Relaxed surfaces of Y3NiRh (P21/m)

Miller indices refer to the conventional cell with roughly a = 7.5 Å, b = 4.0 Å, c = 8.3 Å, beta = 108.9°. A slab's termination, or an adsorbate's site, needn't be the most stable one. Unless it was free, the lattice is the bulk crystal's, which may come from another functional.

A (101) slab (4 Ni, 4 Rh and 12 Y atoms), relaxed in RPBE with the first 8 atoms held:
20
Lattice="4.002 0 0 0 12.9757 0 0 0 23.6043" pbc="T T F"
Rh 1 12.177 9.819
Rh 3.001 7.862 10.422
Y 3.001 1.14 10.84
Ni 1 3.279 10.764
Y 3.001 10.693 11.33
Y 3.001 4.927 12.274
Y 1 8.049 12.591
Y 1 2.283 13.535
Y 3.001 12.282 7.937
Y 1 2.468 8.108
Y 1 9.302 8.9
Y 1 5.848 9.388
Ni 3.001 3.78 9.49
Rh 3.001 0.52 13.807
Ni 3.001 9.554 13.976
Y 1 11.681 14.353
Rh 1 4.998 14.589
Ni 1 8.964 15.154
Y 3.001 7.071 15.525
Y 3.001 3.556 15.924

A (101) slab (4 Ni, 4 Rh and 12 Y atoms), relaxed in RPBE with the first 10 atoms held:
20
Lattice="4.002 0 0 0 12.9757 0 0 0 23.6043" pbc="T T F"
Y 3.001 12.282 6.687
Y 1 2.468 6.858
Y 1 9.302 7.65
Y 1 5.848 8.138
Ni 3.001 3.78 8.24
Rh 1 12.177 8.569
Rh 3.001 7.862 9.172
Ni 1 3.279 9.514
Y 3.001 1.14 9.59
Y 3.001 10.693 10.08
Y 3.001 4.894 11.049
Y 1 7.99 11.328
Y 1 2.216 12.101
Rh 3.001 0.55 12.659
Ni 3.001 9.493 12.727
Y 1 11.647 13.114
Rh 1 4.882 13.301
Ni 1 8.877 13.891
Y 3.001 6.946 14.247
Y 3.001 3.317 14.555

A (101) slab (4 Ni, 4 Rh and 12 Y atoms), relaxed in RPBE with the first 10 atoms held:
20
Lattice="4.002 0 0 0 12.9757 0 0 0 23.6043" pbc="T T F"
Y 3.001 3.556 6.43
Y 3.001 7.071 6.829
Ni 1 8.964 7.2
Rh 1 4.998 7.765
Y 1 11.681 8.001
Ni 3.001 9.554 8.378
Rh 3.001 0.52 8.548
Y 1 2.283 8.819
Y 1 8.049 9.763
Y 3.001 4.927 10.08
Y 3.001 10.824 10.91
Y 3.001 1.212 11.446
Ni 1 3.354 11.506
Rh 3.001 7.845 11.945
Rh 1 12.115 12.65
Ni 3.001 3.81 12.839
Y 1 5.871 12.981
Y 1 9.326 13.39
Y 1 2.481 14.19
Y 3.001 12.303 14.457

A (101) slab with H added as an adsorbate (1 H, 8 Ni, 8 Rh and 24 Y atoms), relaxed in RPBE with the first 20 atoms held:
41
Lattice="8.0039 0 0 0 12.9757 0 0 0 23.6043" pbc="T T F"
Y 3.001 3.556 6.43
Y 7.003 3.556 6.43
Y 3.001 7.071 6.829
Y 7.003 7.071 6.829
Ni 1 8.964 7.2
Ni 5.002 8.964 7.2
Rh 1 4.998 7.765
Rh 5.002 4.998 7.765
Y 1 11.681 8.001
Y 5.002 11.681 8.001
Ni 3.001 9.554 8.378
Ni 7.003 9.554 8.378
Rh 3.001 0.52 8.548
Rh 7.003 0.52 8.548
Y 1 2.283 8.819
Y 5.002 2.283 8.819
Y 1 8.049 9.763
Y 5.002 8.049 9.763
Y 3.001 4.927 10.08
Y 7.003 4.927 10.08
Y 3.001 10.808 10.925
Y 7.003 10.816 10.926
Y 3.001 1.184 11.412
Y 7.003 1.184 11.45
Ni 0.975 3.34 11.512
Ni 5.028 3.34 11.512
Rh 3.001 7.809 11.944
Rh 7.003 7.826 11.942
Rh 1.029 12.113 12.672
Rh 4.973 12.113 12.672
Ni 3.001 3.804 12.775
Ni 7.003 3.756 12.872
Y 0.985 5.84 12.988
Y 5.018 5.84 12.988
Y 1.017 9.306 13.387
Y 4.986 9.306 13.387
Y 1.12 2.405 14.205
Y 4.883 2.405 14.205
Y 7.003 12.254 14.434
Y 3.001 12.353 14.527
H 3.001 1.526 15.358

A (101) slab with H added as an adsorbate (1 H, 8 Ni, 8 Rh and 24 Y atoms), relaxed in RPBE with the first 20 atoms held:
41
Lattice="8.0039 0 0 0 12.9757 0 0 0 23.6043" pbc="T T F"
Y 3.001 3.556 6.43
Y 7.003 3.556 6.43
Y 3.001 7.071 6.829
Y 7.003 7.071 6.829
Ni 1 8.964 7.2
Ni 5.002 8.964 7.2
Rh 1 4.998 7.765
Rh 5.002 4.998 7.765
Y 1 11.681 8.001
Y 5.002 11.681 8.001
Ni 3.001 9.554 8.378
Ni 7.003 9.554 8.378
Rh 3.001 0.52 8.548
Rh 7.003 0.52 8.548
Y 1 2.283 8.819
Y 5.002 2.283 8.819
Y 1 8.049 9.763
Y 5.002 8.049 9.763
Y 3.001 4.927 10.08
Y 7.003 4.927 10.08
Y 7.003 10.839 10.87
Y 3.001 10.77 10.981
Y 3.001 1.2 11.426
Y 7.003 1.208 11.444
Ni 1.002 3.355 11.505
Ni 5.001 3.355 11.505
Rh 7.003 7.804 11.885
Rh 3.001 7.865 12.003
Rh 0.959 12.109 12.65
Rh 5.044 12.109 12.65
Ni 3.001 3.803 12.831
Ni 7.003 3.796 12.842
Y 1.011 5.888 12.951
Y 4.992 5.888 12.951
Y 0.859 9.343 13.465
Y 5.144 9.343 13.465
Y 0.997 2.471 14.172
Y 5.006 2.471 14.172
Y 3.001 12.315 14.407
Y 7.003 12.188 14.512
H 7.003 9.926 14.896

A (101) slab with H added as an adsorbate (1 H, 8 Ni, 8 Rh and 24 Y atoms), relaxed in RPBE with the first 20 atoms held:
41
Lattice="8.0039 0 0 0 12.9757 0 0 0 23.6043" pbc="T T F"
Y 3.001 12.282 6.687
Y 7.003 12.282 6.687
Y 1 2.468 6.858
Y 5.002 2.468 6.858
Y 1 9.302 7.65
Y 5.002 9.302 7.65
Y 1 5.848 8.138
Y 5.002 5.848 8.138
Ni 3.001 3.78 8.24
Ni 7.003 3.78 8.24
Rh 1 12.177 8.569
Rh 5.002 12.177 8.569
Rh 3.001 7.862 9.172
Rh 7.003 7.862 9.172
Ni 1 3.279 9.514
Ni 5.002 3.279 9.514
Y 3.001 1.14 9.59
Y 7.003 1.14 9.59
Y 3.001 10.693 10.08
Y 7.003 10.693 10.08
Y 2.992 4.746 11.091
Y 7.012 4.852 11.081
Y 5 7.913 11.307
Y 1.004 7.95 11.301
Rh 6.993 12.905 12.1
Y 0.859 2.061 12.208
Y 5.141 2.085 12.2
Ni 2.982 9.461 12.64
Ni 7.026 9.52 12.729
Rh 3.008 0.632 12.806
Y 1.105 11.543 13.213
Y 4.896 11.561 13.237
Rh 0.997 4.803 13.285
Rh 4.994 4.841 13.301
Ni 4.952 8.836 13.828
Ni 1.071 8.841 13.994
Y 2.956 6.889 14.297
Y 7.046 7.093 14.276
Y 3.002 3.211 14.531
Y 6.99 3.64 14.723
H 1.028 7.953 15.342

A (101) slab with H added as an adsorbate (1 H, 8 Ni, 8 Rh and 24 Y atoms), relaxed in RPBE with the first 20 atoms held:
41
Lattice="8.0039 0 0 0 12.9757 0 0 0 23.6043" pbc="T T F"
Y 3.001 3.556 6.43
Y 7.003 3.556 6.43
Y 3.001 7.071 6.829
Y 7.003 7.071 6.829
Ni 1 8.964 7.2
Ni 5.002 8.964 7.2
Rh 1 4.998 7.765
Rh 5.002 4.998 7.765
Y 1 11.681 8.001
Y 5.002 11.681 8.001
Ni 3.001 9.554 8.378
Ni 7.003 9.554 8.378
Rh 3.001 0.52 8.548
Rh 7.003 0.52 8.548
Y 1 2.283 8.819
Y 5.002 2.283 8.819
Y 1 8.049 9.763
Y 5.002 8.049 9.763
Y 3.001 4.927 10.08
Y 7.003 4.927 10.08
Y 3.001 10.849 10.914
Y 7.003 10.855 10.905
Y 7.003 1.246 11.455
Y 3.001 1.26 11.454
Ni 1.036 3.392 11.528
Ni 4.966 3.392 11.528
Rh 7.003 7.884 11.938
Rh 3.001 7.877 11.956
Rh 0.996 12.15 12.652
Rh 5.006 12.15 12.652
Ni 7.003 3.818 12.842
Ni 3.001 3.906 13.006
Y 0.98 5.896 12.96
Y 5.023 5.896 12.96
Y 0.998 9.349 13.386
Y 5.005 9.349 13.386
Y 1.015 2.49 14.188
Y 4.988 2.49 14.188
Y 3.001 12.309 14.451
Y 7.003 12.309 14.464
H 3.001 3.913 14.613
